Relaxed crystal structures

ScAuPb (F-43m), relaxed in r2SCAN:
{"group": "F-43m", "cell": {"a": 6.577}, "sites": [["Sc", "4a", 0, 0, 0], ["Au", "4c", 0.25, 0.25, 0.25], ["Pb", "4b", 0.5, 0.5, 0.5]]}
